Relaxed surfaces of NiBePd (P4/nmm)

Miller indices refer to the conventional cell with roughly a = 2.7 Å, c = 9.1 Å. A slab's termination, or an adsorbate's site, needn't be the most stable one. Unless it was free, the lattice is the bulk crystal's, which may come from another functional.

A (001) slab (4 Be, 4 Ni and 4 Pd atoms, net moment 0.5 μB), relaxed in r2SCAN+rVV10:
12
Lattice="2.6744 0 0 0 2.6744 0 0 0 30.1976" pbc="T T F"
Pd 0.669 0.669 7.188
Be 2.006 2.006 8.604
Ni 0.669 0.669 9.829
Ni 2.006 2.006 11.363
Be 0.669 0.669 12.586
Pd 2.006 2.006 14.036
Pd 0.669 0.669 16.161
Be 2.006 2.006 17.612
Ni 0.669 0.669 18.835
Ni 2.006 2.006 20.368
Be 0.669 0.669 21.593
Pd 2.006 2.006 23.01

A (110) slab (12 Be, 12 Ni and 12 Pd atoms), relaxed in r2SCAN+rVV10:
36
Lattice="3.7822 0 0 0 9.0205 0 0 0 23.7355" pbc="T T F"
Pd 0 3.315 6.985
Pd 1.891 5.706 6.985
Be 1.891 1.9 7.239
Be 0 7.12 7.239
Ni 0 0.703 7.374
Ni 1.891 8.317 7.374
Pd 1.891 3.488 8.912
Pd 0 5.533 8.912
Be 0 2.081 9.026
Be 1.891 6.94 9.026
Ni 1.891 0.805 9.187
Ni 0 8.215 9.187
Pd 0 3.488 10.885
Pd 1.891 5.532 10.885
Ni 0 0.815 10.965
Be 1.891 2.107 10.952
Be 0 6.914 10.952
Ni 1.891 8.205 10.965
Ni 1.891 0.815 12.771
Be 0 2.107 12.784
Be 1.891 6.914 12.784
Ni 0 8.205 12.771
Pd 1.891 3.488 12.851
Pd 0 5.532 12.851
Ni 0 0.805 14.548
Ni 1.891 8.215 14.548
Be 1.891 2.081 14.709
Be 0 6.94 14.709
Pd 0 3.488 14.823
Pd 1.891 5.533 14.823
Ni 1.891 0.703 16.361
Ni 0 8.317 16.361
Be 0 1.9 16.497
Be 1.891 7.12 16.497
Pd 1.891 3.315 16.751
Pd 0 5.706 16.751

A (103) slab (12 Be, 12 Ni and 12 Pd atoms, net moment 1.4 μB), relaxed in r2SCAN+rVV10:
36
Lattice="2.6744 0 0 0 12.0724 0 0 0 24.6837" pbc="T T F"
Pd 0.669 2.064 7.07
Be 2.006 0.088 7.226
Pd 2.006 4.608 7.444
Ni 2.006 8.251 7.529
Ni 0.669 10.279 7.463
Be 0.669 6.484 7.635
Pd 0.669 0.307 9.104
Be 2.006 10.376 9.209
Pd 2.006 2.788 9.448
Ni 2.006 6.497 9.406
Be 0.669 4.714 9.457
Ni 0.669 8.545 9.484
Pd 0.669 10.631 11.145
Ni 2.006 4.789 11.313
Be 2.006 8.651 11.27
Be 0.669 2.993 11.418
Ni 0.669 6.842 11.439
Pd 2.006 1.038 11.493
Ni 2.006 3.084 13.245
Pd 0.669 8.887 13.191
Be 2.006 6.932 13.266
Be 0.669 1.274 13.413
Ni 0.669 5.136 13.37
Pd 2.006 11.367 13.539
Ni 2.006 1.38 15.2
Be 2.006 5.211 15.227
Pd 0.669 7.137 15.236
Ni 0.669 3.428 15.277
Be 0.669 11.621 15.475
Pd 2.006 9.619 15.579
Be 2.006 3.441 17.048
Ni 0.669 1.675 17.155
Pd 0.669 5.318 17.239
Ni 2.006 11.718 17.22
Be 0.669 9.837 17.457
Pd 2.006 7.861 17.614
